Relaxed structures: Fr2MnCl6

In Fr2MnCl6, a fraction x of the Cl atoms was replaced by I. Every composition used one cell of 9 atoms with 6 of these sites, and the atoms and the lattice relaxed.

Fr2MnCl6 (Fm-3m), spin-polarized, relaxed in PBEsol:
{"group": "Fm-3m", "cell": {"a": 10.298}, "sites": [["Cl", "24e", 0, 0, 0.2198], ["Fr", "8c", 0.25, 0.25, 0.25], ["Mn", "4a", 0, 0, 0]]}

Fr2MnCl6 (Fm-3m), spin-polarized, relaxed in HSE06:
{"group": "Fm-3m", "cell": {"a": 10.627}, "sites": [["Cl", "24e", 0, 0, 0.2149], ["Fr", "8c", 0.25, 0.25, 0.25], ["Mn", "4a", 0, 0, 0]]}

Fr2MnCl6 (Fm-3m), spin-polarized, relaxed in HISS:
{"group": "Fm-3m", "cell": {"a": 10.513}, "sites": [["Cl", "24e", 0, 0, 0.2164], ["Fr", "8c", 0.25, 0.25, 0.25], ["Mn", "4a", 0, 0, 0]]}

Fr2MnI2Cl4 (I4/mmm), spin-polarized, relaxed in PBEsol:
{"group": "I4/mmm", "cell": {"a": 7.933, "c": 9.245}, "sites": [["Cl", "8h", 0.2009, 0.2009, 0], ["Fr", "4d", 0, 0.5, 0.25], ["I", "4e", 0, 0, 0.2937], ["Mn", "2a", 0, 0, 0]]}

Fr2MnI2Cl4 (I4/mmm), spin-polarized, relaxed in HSE06:
{"group": "I4/mmm", "cell": {"a": 8.32, "c": 9.383}, "sites": [["Cl", "8h", 0.192, 0.192, 0], ["Fr", "4d", 0, 0.5, 0.25], ["I", "4e", 0, 0, 0.3327], ["Mn", "2a", 0, 0, 0]]}

Fr2MnI2Cl4 (I4/mmm), spin-polarized, relaxed in HISS:
{"group": "I4/mmm", "cell": {"a": 8.219, "c": 9.365}, "sites": [["Cl", "8h", 0.1937, 0.1937, 0], ["Fr", "4d", 0, 0.5, 0.25], ["I", "4e", 0, 0, 0.3337], ["Mn", "2a", 0, 0, 0]]}

Fr2MnI4Cl2 (I4/mmm), spin-polarized, relaxed in PBEsol:
{"group": "I4/mmm", "cell": {"a": 7.643, "c": 11.551}, "sites": [["Cl", "4e", 0, 0, 0.1945], ["Fr", "4d", 0, 0.5, 0.25], ["I", "8h", 0.2495, 0.2495, 0], ["Mn", "2a", 0, 0, 0]]}

Fr2MnI4Cl2 (I4/mmm), spin-polarized, relaxed in HSE06:
{"group": "I4/mmm", "cell": {"a": 7.948, "c": 11.895}, "sites": [["Cl", "4e", 0, 0, 0.1909], ["Fr", "4d", 0, 0.5, 0.25], ["I", "8h", 0.2455, 0.2455, 0], ["Mn", "2a", 0, 0, 0]]}

Fr2MnI4Cl2 (I4/mmm), spin-polarized, relaxed in HISS:
{"group": "I4/mmm", "cell": {"a": 7.869, "c": 11.796}, "sites": [["Cl", "4e", 0, 0, 0.1918], ["Fr", "4d", 0, 0.5, 0.25], ["I", "8h", 0.2488, 0.2488, 0], ["Mn", "2a", 0, 0, 0]]}

Fr2MnI5Cl (I4mm), spin-polarized, relaxed in PBEsol:
{"group": "I4mm", "cell": {"a": 7.869, "c": 11.356}, "sites": [["Cl", "2a", 0, 0, 0.7949], ["Fr", "4b", 0, 0.5, 0.2481], ["I", "2a", 0, 0, 0.2274], ["I", "8c", 0.2407, 0.2407, 0.9972], ["Mn", "2a", 0, 0, 0.9929]]}

Fr2MnI5Cl (I4mm), spin-polarized, relaxed in HSE06:
{"group": "I4mm", "cell": {"a": 8.087, "c": 11.931}, "sites": [["Cl", "2a", 0, 0, 0.7993], ["Fr", "4b", 0, 0.5, 0.249], ["I", "2a", 0, 0, 0.2199], ["I", "8c", 0.241, 0.241, 0.9979], ["Mn", "2a", 0, 0, 0.9913]]}

Fr2MnI6 (Fm-3m), spin-polarized, relaxed in PBEsol:
{"group": "Fm-3m", "cell": {"a": 11.31}, "sites": [["Fr", "8c", 0.25, 0.25, 0.25], ["I", "24e", 0, 0, 0.2362], ["Mn", "4a", 0, 0, 0]]}

Fr2MnI6 (Fm-3m), spin-polarized, relaxed in HSE06:
{"group": "Fm-3m", "cell": {"a": 11.839}, "sites": [["Fr", "8c", 0.25, 0.25, 0.25], ["I", "24e", 0, 0, 0.2303], ["Mn", "4a", 0, 0, 0]]}

Fr2MnI6 (Fm-3m), spin-polarized, relaxed in HISS:
{"group": "Fm-3m", "cell": {"a": 11.753}, "sites": [["Fr", "8c", 0.25, 0.25, 0.25], ["I", "24e", 0, 0, 0.2318], ["Mn", "4a", 0, 0, 0]]}
